Relaxed surfaces of MgCa4S5 (I4/m)

Miller indices refer to the conventional cell with roughly a = 8.9 Å, c = 5.6 Å. A slab's termination, or an adsorbate's site, needn't be the most stable one. Unless it was free, the lattice is the bulk crystal's, which may come from another functional.

A (001) slab (16 Ca, 4 Mg and 20 S atoms), relaxed in r2SCAN:
40
Lattice="8.8475 0 0 0 8.8475 0 0 0 23.47" pbc="T T F"
S 6.298 0.85 7.478
S 0.85 2.549 7.478
S 7.998 6.298 7.478
S 2.549 7.998 7.478
Ca 3.545 1.754 7.562
Ca 7.093 3.545 7.562
S 4.424 4.424 7.556
Ca 1.754 5.302 7.562
Ca 5.302 7.093 7.562
Mg 0 0 7.807
Mg 4.424 4.424 10.214
Ca 6.2 0.871 10.311
S 3.581 1.862 10.331
Ca 0.871 2.647 10.311
S 6.985 3.581 10.331
S 1.862 5.267 10.331
Ca 7.977 6.2 10.311
S 5.267 6.985 10.331
Ca 2.647 7.977 10.311
S 0 0 10.37
S 6.286 0.843 13.139
S 0.843 2.562 13.139
S 4.424 4.424 13.099
S 8.005 6.286 13.139
S 2.562 8.005 13.139
Ca 3.553 1.776 13.159
Ca 7.071 3.553 13.159
Ca 1.776 5.295 13.159
Ca 5.295 7.071 13.159
Mg 0 0 13.255
Mg 4.424 4.424 15.663
S 0 0 15.914
Ca 6.178 0.879 15.908
Ca 0.879 2.67 15.908
Ca 7.969 6.178 15.908
Ca 2.67 7.969 15.908
S 3.574 1.874 15.992
S 6.973 3.574 15.992
S 1.874 5.274 15.992
S 5.274 6.973 15.992

A (310) slab (16 Ca, 4 Mg and 20 S atoms), relaxed in r2SCAN:
40
Lattice="5.6333 0 0 2.8167 13.9892 0 0 0 23.6336" pbc="T T F"
S 5.633 0.163 7.529
S 2.817 8.377 7.512
Ca 2.817 0.054 7.633
S 2.817 2.801 7.619
S 5.633 5.441 7.6
Ca 5.633 8.363 7.647
Ca 2.817 5.539 7.692
Ca 2.817 11.229 7.672
S 5.633 11.203 7.697
Mg 5.633 2.802 7.895
Ca 2.817 2.785 10.407
S 5.633 2.787 10.409
Ca 5.633 5.614 10.432
Ca 2.817 8.408 10.388
S 5.633 8.497 10.403
S 2.817 11.193 10.403
Mg 5.633 11.196 10.353
S 5.633 13.882 10.412
Ca 2.817 13.97 10.368
S 2.817 5.606 10.546
S 5.633 11.181 13.088
Ca 2.817 0.013 13.227
S 5.633 0.011 13.224
S 2.817 2.905 13.221
S 5.633 5.594 13.231
S 2.817 8.29 13.23
Ca 5.633 8.379 13.245
Ca 2.817 11.173 13.201
Ca 5.633 2.817 13.266
Mg 2.817 5.591 13.281
Mg 2.817 13.985 15.739
S 2.817 5.584 15.937
Ca 5.633 11.248 15.942
Ca 2.817 2.744 16.001
Ca 5.633 5.558 15.961
Ca 2.817 8.424 15.987
S 2.817 11.346 16.034
S 5.633 13.986 16.014
S 5.633 2.635 16.105
S 5.633 8.41 16.122
